Relaxed structures from a DFT study of the reaction Ge2H6(g) → GeH3* + GeH3* (dissociative adsorption) at the two atoms of one dimer (bare Ge and bare Ge) on otherwise H-covered Ge(001)-2×1

They can include metastable forms and reference structures, such as a clean host or a free molecule. Learned potentials proposed many of the starting structures, and made any amorphous part.

A slab (Ge114H52), relaxed in r2SCAN+rVV10 with the first 64 atoms held:
166
Lattice="16.001 0 0 0 16.001 0 0 0 27.5" pbc="T T F"
H 2 0.829 6
H 6 0.829 6
H 10.001 0.829 6
H 14.001 0.829 6
H 2 3.171 6
H 6 3.171 6
H 10.001 3.171 6
H 14.001 3.171 6
H 2 4.829 6
H 6 4.829 6
H 10.001 4.829 6
H 14.001 4.829 6
H 2 7.171 6
H 6 7.171 6
H 10.001 7.171 6
H 14.001 7.171 6
H 2 8.83 6
H 6 8.83 6
H 10.001 8.83 6
H 14.001 8.83 6
H 2 11.172 6
H 6 11.172 6
H 10.001 11.172 6
H 14.001 11.172 6
H 2 12.83 6
H 6 12.83 6
H 10.001 12.83 6
H 14.001 12.83 6
H 2 15.172 6
H 6 15.172 6
H 10.001 15.172 6
H 14.001 15.172 6
Ge 2 2 7
Ge 6 2 7
Ge 10.001 2 7
Ge 14.001 2 7
Ge 2 6 7
Ge 6 6 7
Ge 10.001 6 7
Ge 14.001 6 7
Ge 2 10.001 7
Ge 6 10.001 7
Ge 10.001 10.001 7
Ge 14.001 10.001 7
Ge 2 14.001 7
Ge 6 14.001 7
Ge 10.001 14.001 7
Ge 14.001 14.001 7
Ge 0 2 8.414
Ge 4 2 8.414
Ge 8.001 2 8.414
Ge 12.001 2 8.414
Ge 0 6 8.414
Ge 4 6 8.414
Ge 8.001 6 8.414
Ge 12.001 6 8.414
Ge 0 10.001 8.414
Ge 4 10.001 8.414
Ge 8.001 10.001 8.414
Ge 12.001 10.001 8.414
Ge 0 14.001 8.414
Ge 4 14.001 8.414
Ge 8.001 14.001 8.414
Ge 12.001 14.001 8.414
Ge 4.033 0 9.824
Ge 7.971 0 9.823
Ge 12.033 0.001 9.821
Ge 15.97 0.001 9.82
Ge 4.03 4 9.821
Ge 7.971 4.001 9.824
Ge 12.036 3.999 9.82
Ge 15.966 4.001 9.823
Ge 4.029 8.001 9.822
Ge 7.973 8.001 9.821
Ge 12.039 8.001 9.822
Ge 15.966 8.001 9.822
Ge 4.029 12.001 9.823
Ge 7.969 11.999 9.826
Ge 12.028 11.999 9.825
Ge 15.963 12 9.823
Ge 2 0.003 11.147
Ge 10.003 -0.001 11.149
Ge 1.999 4.001 11.147
Ge 10.006 3.993 11.147
Ge 1.998 8.003 11.148
Ge 10.005 8 11.145
Ge 1.996 12.003 11.147
Ge 9.997 11.995 11.16
Ge 6.003 0 11.323
Ge 14.003 0.003 11.315
Ge 6 3.996 11.318
Ge 13.998 4.007 11.325
Ge 6.001 8.004 11.314
Ge 14.005 7.999 11.325
Ge 5.998 12.004 11.321
Ge 13.995 11.994 11.325
Ge 2 2.003 12.512
Ge 10.007 1.997 12.514
Ge 1.997 6.002 12.51
Ge 10.05 6 12.504
Ge 1.994 10.004 12.512
Ge 10.033 9.985 12.531
Ge 1.996 14.004 12.508
Ge 10.006 14.001 12.513
Ge 6.004 2.001 12.787
Ge 13.999 2.001 12.777
Ge 5.993 6.005 12.771
Ge 13.976 6.003 12.792
Ge 5.989 10 12.783
Ge 13.972 9.996 12.79
Ge 6.002 14 12.788
Ge 13.996 14.004 12.771
Ge 8.125 5.965 14.033
Ge 0.115 2.004 14.068
Ge 3.882 2.002 14.072
Ge 8.125 2.001 14.075
Ge 11.889 2.008 14.074
Ge 0.106 6 14.059
Ge 3.88 6.001 14.072
Ge 11.884 6.111 14.126
Ge 11.884 9.885 14.133
Ge 0.1 10.003 14.057
Ge 3.872 10.009 14.081
Ge 8.107 10.026 14.082
Ge 0.109 14.007 14.062
Ge 3.877 14.006 14.069
Ge 8.125 14.002 14.074
Ge 11.89 13.995 14.07
Ge 9.057 7.985 15.066
Ge 0.747 0.002 15.328
Ge 3.242 0.003 15.332
Ge 8.764 0.001 15.336
Ge 11.261 0 15.33
Ge 0.747 4.006 15.328
Ge 3.243 4.001 15.333
Ge 8.795 4 15.325
Ge 11.291 4.038 15.308
Ge 0.728 8.003 15.319
Ge 3.219 8.001 15.322
Ge 0.728 12.003 15.32
Ge 3.22 12.014 15.33
Ge 8.805 12.013 15.333
Ge 11.3 11.965 15.306
Ge 11.509 7.995 15.767
H 5.819 10.436 16.605
H 6.187 6.703 16.684
H 0.212 -0.001 16.771
H 3.778 -0.001 16.775
H 8.228 -0.001 16.778
H 11.791 -0.001 16.775
H 0.215 4.005 16.772
H 3.782 4.007 16.776
H 8.228 4.04 16.758
H 11.784 3.996 16.767
H 0.207 8.001 16.767
H 3.731 7.991 16.777
H 0.199 12.004 16.765
H 3.734 12.031 16.781
H 8.261 12.005 16.773
H 11.793 12.012 16.765
H 8.35 7.895 16.857
Ge 6.976 7.62 17.609
Ge 6.018 9.791 17.968
H 4.685 9.656 18.689
H 6.987 10.613 18.804
H 7.413 6.869 18.861

A slab (Ge114H52), relaxed in r2SCAN+rVV10 with the first 64 atoms held:
166
Lattice="16.001 0 0 0 16.001 0 0 0 27.5" pbc="T T F"
H 2 0.829 6
H 6 0.829 6
H 10.001 0.829 6
H 14.001 0.829 6
H 2 3.171 6
H 6 3.171 6
H 10.001 3.171 6
H 14.001 3.171 6
H 2 4.829 6
H 6 4.829 6
H 10.001 4.829 6
H 14.001 4.829 6
H 2 7.171 6
H 6 7.171 6
H 10.001 7.171 6
H 14.001 7.171 6
H 2 8.83 6
H 6 8.83 6
H 10.001 8.83 6
H 14.001 8.83 6
H 2 11.172 6
H 6 11.172 6
H 10.001 11.172 6
H 14.001 11.172 6
H 2 12.83 6
H 6 12.83 6
H 10.001 12.83 6
H 14.001 12.83 6
H 2 15.172 6
H 6 15.172 6
H 10.001 15.172 6
H 14.001 15.172 6
Ge 2 2 7
Ge 6 2 7
Ge 10.001 2 7
Ge 14.001 2 7
Ge 2 6 7
Ge 6 6 7
Ge 10.001 6 7
Ge 14.001 6 7
Ge 2 10.001 7
Ge 6 10.001 7
Ge 10.001 10.001 7
Ge 14.001 10.001 7
Ge 2 14.001 7
Ge 6 14.001 7
Ge 10.001 14.001 7
Ge 14.001 14.001 7
Ge 0 2 8.414
Ge 4 2 8.414
Ge 8.001 2 8.414
Ge 12.001 2 8.414
Ge 0 6 8.414
Ge 4 6 8.414
Ge 8.001 6 8.414
Ge 12.001 6 8.414
Ge 0 10.001 8.414
Ge 4 10.001 8.414
Ge 8.001 10.001 8.414
Ge 12.001 10.001 8.414
Ge 0 14.001 8.414
Ge 4 14.001 8.414
Ge 8.001 14.001 8.414
Ge 12.001 14.001 8.414
Ge 4.032 0 9.823
Ge 7.971 0 9.822
Ge 12.036 0 9.821
Ge 15.971 0 9.821
Ge 4.026 3.999 9.82
Ge 7.971 4.001 9.823
Ge 12.034 4 9.823
Ge 15.963 4.002 9.825
Ge 4.027 8.001 9.82
Ge 7.974 8.001 9.82
Ge 12.04 8.001 9.823
Ge 15.965 8.001 9.823
Ge 4.028 12.001 9.821
Ge 7.971 11.999 9.824
Ge 12.034 11.999 9.824
Ge 15.964 11.999 9.825
Ge 2.001 -0.001 11.149
Ge 10.004 0.002 11.146
Ge 1.996 4 11.148
Ge 1.997 8.001 11.148
Ge 10.005 8.003 11.145
Ge 1.997 12 11.149
Ge 10.002 3.997 11.151
Ge 10.003 12.001 11.154
Ge 6.002 0 11.32
Ge 14.005 0.001 11.319
Ge 5.997 3.992 11.312
Ge 13.998 4.009 11.33
Ge 6.001 8.002 11.308
Ge 14.005 8.001 11.331
Ge 5.998 12.006 11.315
Ge 13.997 11.99 11.331
Ge 1.999 2 12.512
Ge 10.007 1.998 12.514
Ge 1.995 6 12.511
Ge 10.046 6.007 12.512
Ge 1.997 10 12.513
Ge 10.042 9.995 12.523
Ge 2 14 12.512
Ge 10.009 14.005 12.508
Ge 6.002 2 12.785
Ge 14 2 12.78
Ge 5.982 6 12.761
Ge 13.976 6.006 12.802
Ge 5.989 10 12.769
Ge 13.975 9.994 12.805
Ge 6.001 14.001 12.782
Ge 14.002 14.001 12.777
Ge 8.106 5.954 14.031
Ge 0.117 2.001 14.071
Ge 3.882 1.999 14.07
Ge 8.123 1.998 14.072
Ge 11.888 2.009 14.075
Ge 0.11 6.002 14.068
Ge 3.878 5.998 14.07
Ge 11.879 6.114 14.136
Ge 11.879 9.884 14.144
Ge 0.111 9.998 14.068
Ge 3.881 10.001 14.072
Ge 8.11 10.032 14.055
Ge 0.118 14 14.071
Ge 3.884 14.001 14.071
Ge 8.124 14.006 14.063
Ge 11.889 13.997 14.069
Ge 9.029 7.984 15.047
Ge 0.752 0 15.331
Ge 3.247 0 15.332
Ge 8.762 -0.001 15.333
Ge 11.258 0.001 15.33
Ge 0.75 4.003 15.33
Ge 3.245 3.998 15.331
Ge 8.789 3.995 15.326
Ge 11.285 4.037 15.311
Ge 0.75 8 15.331
Ge 3.246 7.999 15.33
Ge 0.751 11.997 15.33
Ge 3.247 12.001 15.332
Ge 8.792 12.015 15.323
Ge 11.291 11.971 15.307
Ge 11.474 7.993 15.775
H 8.043 7.744 16.689
H 0.219 -0.001 16.775
H 3.784 0.001 16.775
H 0.219 3.999 16.774
H 3.784 4.002 16.773
H 8.22 4.032 16.757
H 11.775 3.997 16.771
H 0.224 7.999 16.777
H 3.787 7.997 16.773
H 0.222 11.999 16.775
H 3.787 11.998 16.774
H 8.223 12.015 16.756
H 11.787 12.03 16.765
H 8.222 15.994 16.775
H 11.787 15.999 16.776
H 6.436 9.572 17.097
Ge 7.416 8.663 17.825
H 10.174 10.368 17.915
H 6.663 7.651 18.682
Ge 9.24 9.754 18.942
H 9.974 8.716 19.776
H 8.661 10.836 19.846

A slab (Ge114H52), relaxed in r2SCAN+rVV10 with the first 64 atoms held:
166
Lattice="16.001 0 0 0 16.001 0 0 0 27.5" pbc="T T F"
H 2 0.829 6
H 6 0.829 6
H 10.001 0.829 6
H 14.001 0.829 6
H 2 3.171 6
H 6 3.171 6
H 10.001 3.171 6
H 14.001 3.171 6
H 2 4.829 6
H 6 4.829 6
H 10.001 4.829 6
H 14.001 4.829 6
H 2 7.171 6
H 6 7.171 6
H 10.001 7.171 6
H 14.001 7.171 6
H 2 8.83 6
H 6 8.83 6
H 10.001 8.83 6
H 14.001 8.83 6
H 2 11.172 6
H 6 11.172 6
H 10.001 11.172 6
H 14.001 11.172 6
H 2 12.83 6
H 6 12.83 6
H 10.001 12.83 6
H 14.001 12.83 6
H 2 15.172 6
H 6 15.172 6
H 10.001 15.172 6
H 14.001 15.172 6
Ge 2 2 7
Ge 6 2 7
Ge 10.001 2 7
Ge 14.001 2 7
Ge 2 6 7
Ge 6 6 7
Ge 10.001 6 7
Ge 14.001 6 7
Ge 2 10.001 7
Ge 6 10.001 7
Ge 10.001 10.001 7
Ge 14.001 10.001 7
Ge 2 14.001 7
Ge 6 14.001 7
Ge 10.001 14.001 7
Ge 14.001 14.001 7
Ge 0 2 8.414
Ge 4 2 8.414
Ge 8.001 2 8.414
Ge 12.001 2 8.414
Ge 0 6 8.414
Ge 4 6 8.414
Ge 8.001 6 8.414
Ge 12.001 6 8.414
Ge 0 10.001 8.414
Ge 4 10.001 8.414
Ge 8.001 10.001 8.414
Ge 12.001 10.001 8.414
Ge 0 14.001 8.414
Ge 4 14.001 8.414
Ge 8.001 14.001 8.414
Ge 12.001 14.001 8.414
Ge 4.032 0 9.823
Ge 7.971 0 9.822
Ge 12.035 0 9.821
Ge 15.97 0 9.821
Ge 4.027 4 9.821
Ge 7.971 4.002 9.824
Ge 12.033 4.001 9.824
Ge 15.963 4.002 9.824
Ge 4.027 8 9.821
Ge 7.974 8 9.822
Ge 12.038 8 9.825
Ge 15.964 8 9.823
Ge 4.027 12.001 9.821
Ge 7.97 12 9.823
Ge 12.033 12 9.823
Ge 15.963 12 9.824
Ge 2 0 11.149
Ge 10.004 -0.001 11.147
Ge 1.996 4 11.148
Ge 1.996 8.001 11.148
Ge 10.003 8.001 11.15
Ge 1.996 12 11.148
Ge 10.002 4.001 11.153
Ge 10.002 12 11.152
Ge 6.002 0 11.321
Ge 14.004 -0.001 11.318
Ge 5.997 3.994 11.314
Ge 13.996 4.01 11.329
Ge 6.001 8 11.311
Ge 14.003 8 11.33
Ge 5.997 12.006 11.314
Ge 13.997 11.992 11.328
Ge 1.999 2 12.512
Ge 10.005 1.998 12.51
Ge 1.993 6.001 12.511
Ge 10.041 6.007 12.524
Ge 1.993 10 12.512
Ge 10.035 9.996 12.521
Ge 1.999 14 12.512
Ge 10.007 14.002 12.511
Ge 6.001 2 12.785
Ge 14 2 12.777
Ge 5.984 6 12.769
Ge 13.973 6.005 12.802
Ge 5.985 10.001 12.768
Ge 13.973 9.996 12.8
Ge 6 14.001 12.784
Ge 13.999 14 12.779
Ge 0.115 2.001 14.07
Ge 3.881 2 14.071
Ge 8.123 1.998 14.07
Ge 11.887 2.005 14.068
Ge 0.108 6.002 14.067
Ge 3.876 6 14.071
Ge 8.105 5.957 14.052
Ge 11.879 6.113 14.142
Ge 11.876 9.891 14.133
Ge 0.107 9.999 14.067
Ge 3.876 10.001 14.071
Ge 8.103 10.04 14.054
Ge 0.115 14 14.07
Ge 3.881 14 14.071
Ge 8.123 14.003 14.067
Ge 11.887 13.992 14.075
Ge 9.023 7.999 15.049
Ge 0.75 0 15.33
Ge 3.246 -0.001 15.332
Ge 8.761 -0.001 15.332
Ge 11.257 0 15.329
Ge 0.748 4.004 15.329
Ge 3.243 3.999 15.331
Ge 8.792 3.987 15.333
Ge 11.29 4.029 15.311
Ge 0.746 8 15.329
Ge 3.243 8 15.331
Ge 0.748 11.997 15.329
Ge 3.244 12.001 15.332
Ge 8.788 12.012 15.33
Ge 11.284 11.965 15.314
Ge 11.469 8.008 15.759
H 8.046 7.895 16.696
H 0.217 -0.001 16.773
H 3.782 0 16.774
H 8.222 -0.001 16.773
H 11.786 0.003 16.774
H 0.216 4 16.773
H 3.783 4.005 16.773
H 8.22 4.009 16.764
H 11.795 3.968 16.765
H 0.216 8 16.774
H 3.783 8 16.773
H 0.216 12 16.773
H 3.782 11.998 16.774
H 8.218 12 16.761
H 11.777 12.008 16.774
H 10.192 5.602 17.982
H 8.93 9.695 18.127
Ge 8.383 8.277 18.204
H 6.997 8.283 18.847
Ge 9.903 6.625 19.067
H 11.184 7.301 19.523
H 9.222 5.946 20.251

A slab (Ge114H52), relaxed in r2SCAN+rVV10 with the first 64 atoms held:
166
Lattice="16.001 0 0 0 16.001 0 0 0 27.5" pbc="T T F"
H 2 0.829 6
H 6 0.829 6
H 10.001 0.829 6
H 14.001 0.829 6
H 2 3.171 6
H 6 3.171 6
H 10.001 3.171 6
H 14.001 3.171 6
H 2 4.829 6
H 6 4.829 6
H 10.001 4.829 6
H 14.001 4.829 6
H 2 7.171 6
H 6 7.171 6
H 10.001 7.171 6
H 14.001 7.171 6
H 2 8.83 6
H 6 8.83 6
H 10.001 8.83 6
H 14.001 8.83 6
H 2 11.172 6
H 6 11.172 6
H 10.001 11.172 6
H 14.001 11.172 6
H 2 12.83 6
H 6 12.83 6
H 10.001 12.83 6
H 14.001 12.83 6
H 2 15.172 6
H 6 15.172 6
H 10.001 15.172 6
H 14.001 15.172 6
Ge 2 2 7
Ge 6 2 7
Ge 10.001 2 7
Ge 14.001 2 7
Ge 2 6 7
Ge 6 6 7
Ge 10.001 6 7
Ge 14.001 6 7
Ge 2 10.001 7
Ge 6 10.001 7
Ge 10.001 10.001 7
Ge 14.001 10.001 7
Ge 2 14.001 7
Ge 6 14.001 7
Ge 10.001 14.001 7
Ge 14.001 14.001 7
Ge 0 2 8.414
Ge 4 2 8.414
Ge 8.001 2 8.414
Ge 12.001 2 8.414
Ge 0 6 8.414
Ge 4 6 8.414
Ge 8.001 6 8.414
Ge 12.001 6 8.414
Ge 0 10.001 8.414
Ge 4 10.001 8.414
Ge 8.001 10.001 8.414
Ge 12.001 10.001 8.414
Ge 0 14.001 8.414
Ge 4 14.001 8.414
Ge 8.001 14.001 8.414
Ge 12.001 14.001 8.414
Ge 4.031 0 9.823
Ge 7.969 0 9.823
Ge 12.032 0 9.823
Ge 15.969 0 9.823
Ge 4.03 4 9.823
Ge 7.968 4 9.822
Ge 12.032 4 9.822
Ge 15.969 4 9.822
Ge 4.031 8 9.822
Ge 7.969 8.001 9.822
Ge 12.032 8 9.822
Ge 15.97 8.001 9.823
Ge 4.031 12.001 9.823
Ge 7.969 12.001 9.822
Ge 12.033 12.001 9.822
Ge 15.97 12.001 9.823
Ge 2 0 11.15
Ge 10 3.998 11.148
Ge 10 8 11.148
Ge 10.001 12.003 11.147
Ge 10 0 11.15
Ge 1.999 4 11.151
Ge 2 8.001 11.151
Ge 2 12 11.151
Ge 6 0 11.321
Ge 14 -0.001 11.321
Ge 5.999 4 11.321
Ge 14.001 4 11.32
Ge 6 8 11.32
Ge 14.001 8 11.32
Ge 6 12.001 11.32
Ge 14.001 12 11.321
Ge 1.999 2 12.514
Ge 10 2 12.513
Ge 1.998 6 12.515
Ge 9.998 5.999 12.509
Ge 2.001 10 12.516
Ge 10.002 10.002 12.508
Ge 2 14.001 12.514
Ge 9.999 14.001 12.513
Ge 6 2 12.784
Ge 14 2 12.783
Ge 5.999 6.001 12.782
Ge 14 6.001 12.782
Ge 6 10 12.782
Ge 14.001 10 12.783
Ge 6 14 12.784
Ge 14 14 12.784
Ge 0.117 2 14.073
Ge 3.882 2 14.074
Ge 8.118 2.002 14.073
Ge 11.882 2 14.073
Ge 0.115 6 14.075
Ge 3.882 5.999 14.074
Ge 8.119 6.004 14.07
Ge 11.879 6.003 14.066
Ge 0.117 10 14.075
Ge 3.884 10 14.075
Ge 8.122 9.997 14.064
Ge 11.881 9.997 14.069
Ge 0.117 14 14.074
Ge 3.882 14 14.074
Ge 8.118 14 14.074
Ge 11.882 13.999 14.073
Ge 0.752 0 15.334
Ge 3.247 -0.001 15.334
Ge 8.752 0 15.334
Ge 11.248 -0.001 15.334
Ge 0.751 4 15.335
Ge 3.247 4 15.335
Ge 8.752 4.003 15.334
Ge 11.248 4.003 15.332
Ge 0.754 8 15.334
Ge 3.247 8 15.333
Ge 8.746 8.002 15.347
Ge 11.252 7.999 15.347
Ge 0.752 12.001 15.335
Ge 3.248 12 15.336
Ge 8.752 11.996 15.332
Ge 11.248 11.997 15.334
H 0.216 -0.001 16.776
H 3.783 0 16.777
H 8.216 0 16.776
H 11.783 0 16.776
H 0.214 3.999 16.777
H 3.784 4.001 16.777
H 8.216 3.996 16.776
H 11.786 4.004 16.774
H 0.227 8 16.779
H 3.773 7.999 16.779
H 0.215 12 16.777
H 3.785 12.001 16.778
H 8.213 11.993 16.773
H 11.783 12.003 16.776
H 13.648 7.806 17.548
Ge 7.87 8.034 17.6
Ge 12.132 7.984 17.598
H 6.37 8.319 17.559
H 8.097 6.69 18.286
H 11.813 9.296 18.31
H 11.528 6.832 18.398
H 8.556 9.125 18.419

A slab (Ge114H52), relaxed in r2SCAN+rVV10 with the first 64 atoms held:
166
Lattice="16.001 0 0 0 16.001 0 0 0 27.5" pbc="T T F"
H 2 0.829 6
H 6 0.829 6
H 10.001 0.829 6
H 14.001 0.829 6
H 2 3.171 6
H 6 3.171 6
H 10.001 3.171 6
H 14.001 3.171 6
H 2 4.829 6
H 6 4.829 6
H 10.001 4.829 6
H 14.001 4.829 6
H 2 7.171 6
H 6 7.171 6
H 10.001 7.171 6
H 14.001 7.171 6
H 2 8.83 6
H 6 8.83 6
H 10.001 8.83 6
H 14.001 8.83 6
H 2 11.172 6
H 6 11.172 6
H 10.001 11.172 6
H 14.001 11.172 6
H 2 12.83 6
H 6 12.83 6
H 10.001 12.83 6
H 14.001 12.83 6
H 2 15.172 6
H 6 15.172 6
H 10.001 15.172 6
H 14.001 15.172 6
Ge 2 2 7
Ge 6 2 7
Ge 10.001 2 7
Ge 14.001 2 7
Ge 2 6 7
Ge 6 6 7
Ge 10.001 6 7
Ge 14.001 6 7
Ge 2 10.001 7
Ge 6 10.001 7
Ge 10.001 10.001 7
Ge 14.001 10.001 7
Ge 2 14.001 7
Ge 6 14.001 7
Ge 10.001 14.001 7
Ge 14.001 14.001 7
Ge 0 2 8.414
Ge 4 2 8.414
Ge 8.001 2 8.414
Ge 12.001 2 8.414
Ge 0 6 8.414
Ge 4 6 8.414
Ge 8.001 6 8.414
Ge 12.001 6 8.414
Ge 0 10.001 8.414
Ge 4 10.001 8.414
Ge 8.001 10.001 8.414
Ge 12.001 10.001 8.414
Ge 0 14.001 8.414
Ge 4 14.001 8.414
Ge 8.001 14.001 8.414
Ge 12.001 14.001 8.414
Ge 4.032 0 9.823
Ge 7.969 0 9.823
Ge 12.032 0 9.823
Ge 15.969 0 9.823
Ge 4.031 4 9.822
Ge 7.969 4 9.822
Ge 12.034 3.999 9.821
Ge 15.97 4.001 9.823
Ge 4.031 8.001 9.822
Ge 7.969 8 9.822
Ge 12.033 8.001 9.822
Ge 15.97 8 9.822
Ge 4.031 12.001 9.822
Ge 7.968 12.001 9.822
Ge 12.032 12.001 9.822
Ge 15.97 12.001 9.822
Ge 2 0 11.149
Ge 10.002 3.997 11.146
Ge 2 8 11.15
Ge 10.001 8.001 11.147
Ge 2 12 11.15
Ge 10 12.003 11.147
Ge 10 0 11.15
Ge 2.001 4.001 11.15
Ge 6.001 0 11.321
Ge 14.001 0 11.321
Ge 6 4 11.32
Ge 14.001 4 11.321
Ge 6 8.001 11.319
Ge 14.001 8 11.32
Ge 6 12.002 11.32
Ge 14.001 12.001 11.32
Ge 2 2 12.513
Ge 10 2 12.513
Ge 2.002 6.001 12.514
Ge 10.005 5.998 12.505
Ge 1.999 10 12.514
Ge 9.998 10.002 12.507
Ge 2 14.001 12.513
Ge 10 14 12.513
Ge 6.001 2 12.783
Ge 14.001 2.001 12.784
Ge 6 6.001 12.781
Ge 14.002 6.001 12.782
Ge 5.999 10.001 12.781
Ge 14.001 10 12.781
Ge 6.001 14.001 12.783
Ge 14 14.001 12.783
Ge 0.118 2.001 14.073
Ge 3.883 2 14.072
Ge 8.119 2.001 14.073
Ge 11.882 2.001 14.073
Ge 0.119 6.001 14.073
Ge 3.885 6.001 14.075
Ge 8.123 6.002 14.059
Ge 11.883 6.003 14.069
Ge 0.116 10.001 14.073
Ge 3.882 10.001 14.073
Ge 8.118 9.999 14.068
Ge 11.879 9.998 14.064
Ge 0.118 14.001 14.072
Ge 3.882 14.001 14.072
Ge 8.119 13.999 14.073
Ge 11.882 14 14.073
Ge 0.753 0 15.333
Ge 3.248 0 15.333
Ge 8.753 0 15.333
Ge 11.248 0 15.333
Ge 0.754 4 15.334
Ge 3.249 4 15.334
Ge 8.752 4.005 15.33
Ge 11.247 4.003 15.333
Ge 0.753 8.001 15.334
Ge 3.248 8.001 15.334
Ge 8.745 7.997 15.339
Ge 11.251 8.003 15.344
Ge 0.752 12.001 15.334
Ge 3.247 12.001 15.333
Ge 8.753 11.998 15.334
Ge 11.249 11.997 15.331
H 0.217 -0.001 16.776
H 3.784 0.001 16.775
H 8.218 -0.001 16.776
H 11.784 0 16.775
H 0.22 4.001 16.776
H 3.784 3.999 16.776
H 8.213 4.01 16.772
H 11.781 3.999 16.776
H 0.222 8 16.777
H 3.778 8.005 16.778
H 0.216 12 16.776
H 3.784 12 16.775
H 8.221 12.001 16.777
H 11.786 11.997 16.773
H 6.424 7.47 17.575
Ge 7.878 7.937 17.595
Ge 12.079 8.042 17.615
H 13.592 8.249 17.621
H 7.945 9.32 18.237
H 11.755 6.732 18.326
H 8.693 6.964 18.444
H 11.42 9.187 18.382

A slab (Ge114H52), relaxed in r2SCAN+rVV10 with the first 64 atoms held:
166
Lattice="16.001 0 0 0 16.001 0 0 0 27.5" pbc="T T F"
H 2 0.829 6
H 6 0.829 6
H 10.001 0.829 6
H 14.001 0.829 6
H 2 3.171 6
H 6 3.171 6
H 10.001 3.171 6
H 14.001 3.171 6
H 2 4.829 6
H 6 4.829 6
H 10.001 4.829 6
H 14.001 4.829 6
H 2 7.171 6
H 6 7.171 6
H 10.001 7.171 6
H 14.001 7.171 6
H 2 8.83 6
H 6 8.83 6
H 10.001 8.83 6
H 14.001 8.83 6
H 2 11.172 6
H 6 11.172 6
H 10.001 11.172 6
H 14.001 11.172 6
H 2 12.83 6
H 6 12.83 6
H 10.001 12.83 6
H 14.001 12.83 6
H 2 15.172 6
H 6 15.172 6
H 10.001 15.172 6
H 14.001 15.172 6
Ge 2 2 7
Ge 6 2 7
Ge 10.001 2 7
Ge 14.001 2 7
Ge 2 6 7
Ge 6 6 7
Ge 10.001 6 7
Ge 14.001 6 7
Ge 2 10.001 7
Ge 6 10.001 7
Ge 10.001 10.001 7
Ge 14.001 10.001 7
Ge 2 14.001 7
Ge 6 14.001 7
Ge 10.001 14.001 7
Ge 14.001 14.001 7
Ge 0 2 8.414
Ge 4 2 8.414
Ge 8.001 2 8.414
Ge 12.001 2 8.414
Ge 0 6 8.414
Ge 4 6 8.414
Ge 8.001 6 8.414
Ge 12.001 6 8.414
Ge 0 10.001 8.414
Ge 4 10.001 8.414
Ge 8.001 10.001 8.414
Ge 12.001 10.001 8.414
Ge 0 14.001 8.414
Ge 4 14.001 8.414
Ge 8.001 14.001 8.414
Ge 12.001 14.001 8.414
Ge 4.032 0 9.823
Ge 7.969 0 9.823
Ge 12.032 0 9.823
Ge 15.969 0 9.823
Ge 4.031 4 9.822
Ge 7.968 4 9.822
Ge 12.032 4 9.822
Ge 15.97 4 9.822
Ge 4.031 8 9.822
Ge 7.969 8.001 9.822
Ge 12.032 8 9.822
Ge 15.97 8.001 9.822
Ge 4.032 12.001 9.822
Ge 7.969 12.001 9.822
Ge 12.033 12.001 9.822
Ge 15.97 12.001 9.823
Ge 2 0 11.149
Ge 2 4.001 11.15
Ge 9.999 3.997 11.146
Ge 2 8 11.15
Ge 10.001 8 11.148
Ge 2.001 12 11.15
Ge 10.002 12.003 11.146
Ge 10.001 -0.001 11.15
Ge 6.001 0 11.321
Ge 14.001 0 11.321
Ge 6 4 11.32
Ge 14.001 4 11.32
Ge 6 8 11.319
Ge 14.001 8.001 11.32
Ge 6.001 12.001 11.32
Ge 14.002 12.001 11.32
Ge 2 2 12.512
Ge 10 2 12.512
Ge 1.999 6.001 12.514
Ge 9.997 5.998 12.507
Ge 2.001 10 12.514
Ge 10.004 10.002 12.507
Ge 2 14.001 12.512
Ge 10.001 14 12.513
Ge 6.001 2 12.783
Ge 14 2 12.783
Ge 5.999 6 12.782
Ge 14 6.001 12.781
Ge 6.001 10 12.78
Ge 14.003 10.001 12.782
Ge 6.001 14.001 12.783
Ge 14.001 14 12.783
Ge 0.117 2 14.071
Ge 3.882 2 14.072
Ge 8.119 2.002 14.073
Ge 11.882 2.001 14.072
Ge 0.116 6.001 14.074
Ge 3.882 6 14.073
Ge 8.118 6.002 14.069
Ge 11.878 6.003 14.063
Ge 0.119 10.001 14.073
Ge 3.885 10.001 14.073
Ge 8.122 9.998 14.062
Ge 11.883 9.998 14.069
Ge 0.119 14.001 14.072
Ge 3.883 14.001 14.072
Ge 8.119 14 14.073
Ge 11.882 13.999 14.073
Ge 0.752 0.001 15.333
Ge 3.248 0 15.333
Ge 8.753 0 15.333
Ge 11.248 0 15.333
Ge 0.751 4 15.334
Ge 3.247 4 15.334
Ge 8.754 4.003 15.333
Ge 11.249 4.004 15.331
Ge 0.753 8.001 15.333
Ge 3.247 8.001 15.333
Ge 8.747 8.003 15.343
Ge 11.253 7.999 15.344
Ge 0.755 12.001 15.334
Ge 3.25 12.001 15.333
Ge 8.751 11.996 15.331
Ge 11.247 11.998 15.333
H 0.217 0 16.775
H 3.784 0.001 16.775
H 8.218 -0.001 16.775
H 11.784 0.002 16.775
H 0.215 3.999 16.776
H 3.783 4.001 16.776
H 8.219 3.999 16.776
H 11.789 4.003 16.772
H 0.225 8.002 16.778
H 3.776 8.001 16.777
H 0.22 12 16.776
H 3.786 12.001 16.776
H 8.214 11.992 16.773
H 11.779 12 16.777
H 13.603 7.647 17.583
Ge 12.105 7.937 17.605
Ge 7.902 8.054 17.607
H 6.403 8.347 17.598
H 8.142 6.716 18.302
H 11.87 9.269 18.312
H 11.404 6.835 18.395
H 8.613 9.148 18.4
